Relaxed structures from a DFT study of a free-standing 0.41 nm thick (11-20) film of Ru (P63/mmc); 3 atomic layers

They can include metastable forms, forms that only their symmetry keeps from distorting, and reference structures, such as a clean host or a free molecule. Many lattices were held, and may come from another functional.

A film (6 Ru atoms), relaxed in PBEsol:
6
Lattice="4.2646 0 0 0 4.6915 0 0 0 17.7" pbc="T T F"
Ru 3.198 0.644 7.631
Ru 1.066 4.047 7.631
Ru 1.066 1.698 8.85
Ru 3.198 2.994 8.85
Ru 3.198 0.644 10.069
Ru 1.066 4.047 10.069

A film (6 Ru atoms), relaxed in r2SCAN:
6
Lattice="4.2646 0 0 0 4.6915 0 0 0 17.7" pbc="T T F"
Ru 3.198 0.643 7.615
Ru 1.066 4.048 7.615
Ru 1.066 1.7 8.85
Ru 3.198 2.992 8.85
Ru 3.198 0.643 10.085
Ru 1.066 4.048 10.085
